Relaxed surfaces of V2O5 (P4/n)

Miller indices refer to the conventional cell with roughly a = 6.3 Å, c = 4.3 Å. A slab's termination, or an adsorbate's site, needn't be the most stable one. Unless it was free, the lattice is the bulk crystal's, which may come from another functional.

A (001) slab (30 O and 12 V atoms), relaxed in r2SCAN+rVV10:
42
Lattice="6.3027 0 0 0 6.3027 0 0 0 29.162" pbc="T T F"
O 4.727 4.727 7.331
V 4.727 4.727 8.885
O 5.05 0.233 9.296
O 4.404 2.918 9.296
O 0.233 4.404 9.296
O 2.918 5.05 9.296
V 4.727 1.576 10.28
V 1.576 4.727 10.28
O 3.348 1.256 11.245
O 6.106 1.896 11.245
O 1.896 3.348 11.245
O 1.256 6.106 11.245
O 4.727 4.727 11.615
V 1.576 1.576 11.718
V 4.727 4.727 13.198
O 1.576 1.576 13.303
O 5.046 0.221 13.597
O 4.408 2.93 13.597
O 0.221 4.408 13.597
O 2.93 5.046 13.597
V 4.727 1.576 14.581
V 1.576 4.727 14.581
O 3.373 1.257 15.565
O 6.081 1.894 15.565
O 1.894 3.373 15.565
O 1.257 6.081 15.565
O 4.727 4.727 15.859
V 1.576 1.576 15.964
V 4.727 4.727 17.444
O 1.576 1.576 17.547
O 5.047 0.197 17.917
O 4.407 2.954 17.917
O 0.197 4.407 17.917
O 2.954 5.047 17.917
V 4.727 1.576 18.882
V 1.576 4.727 18.882
O 3.384 1.252 19.866
O 6.07 1.899 19.866
O 1.899 3.384 19.866
O 1.252 6.07 19.866
V 1.576 1.576 20.277
O 1.576 1.576 21.831

A (001) slab (50 O and 20 V atoms), relaxed in r2SCAN+rVV10 with the first 26 atoms held:
70
Lattice="6.3027 0 0 0 6.3027 0 0 0 37.8175" pbc="T T F"
O 3.369 1.27 15.561
O 6.085 1.882 15.561
O 1.882 3.369 15.561
O 1.27 6.085 15.561
O 4.727 4.727 15.935
V 1.576 1.576 15.973
V 4.727 4.727 17.516
O 1.576 1.576 17.554
O 5.033 0.218 17.928
O 4.421 2.934 17.928
O 0.218 4.421 17.928
O 2.934 5.033 17.928
V 4.727 1.576 18.909
V 1.576 4.727 18.909
O 3.369 1.27 19.889
O 6.085 1.882 19.889
O 1.882 3.369 19.889
O 1.27 6.085 19.889
V 1.576 1.576 20.301
O 4.727 4.727 20.263
V 4.727 4.727 21.844
O 1.576 1.576 21.882
O 5.033 0.218 22.256
O 4.421 2.934 22.256
O 0.218 4.421 22.256
O 2.934 5.033 22.256
O 4.727 4.727 7.331
V 4.727 4.727 8.886
O 5.051 0.233 9.296
O 4.403 2.918 9.296
O 0.233 4.403 9.296
O 2.918 5.051 9.296
V 4.727 1.576 10.28
V 1.576 4.727 10.28
O 3.349 1.255 11.245
O 6.105 1.896 11.245
O 1.896 3.349 11.245
O 1.255 6.105 11.245
O 4.727 4.727 11.607
V 1.576 1.576 11.716
V 4.727 4.727 13.19
O 1.576 1.576 13.3
O 5.038 0.218 13.598
O 4.416 2.933 13.598
O 0.218 4.416 13.598
O 2.933 5.038 13.598
V 4.727 1.576 14.581
V 1.576 4.727 14.581
V 4.727 1.576 23.236
V 1.576 4.727 23.236
O 3.37 1.264 24.219
O 6.084 1.887 24.219
O 1.887 3.37 24.219
O 1.264 6.084 24.219
O 4.727 4.727 24.517
V 1.576 1.576 24.628
V 4.727 4.727 26.101
O 1.576 1.576 26.21
O 5.047 0.197 26.573
O 4.407 2.954 26.573
O 0.197 4.407 26.573
O 2.954 5.047 26.573
V 4.727 1.576 27.538
V 1.576 4.727 27.538
O 3.385 1.252 28.522
O 6.07 1.9 28.522
O 1.9 3.385 28.522
O 1.252 6.07 28.522
V 1.576 1.576 28.932
O 1.576 1.576 30.486
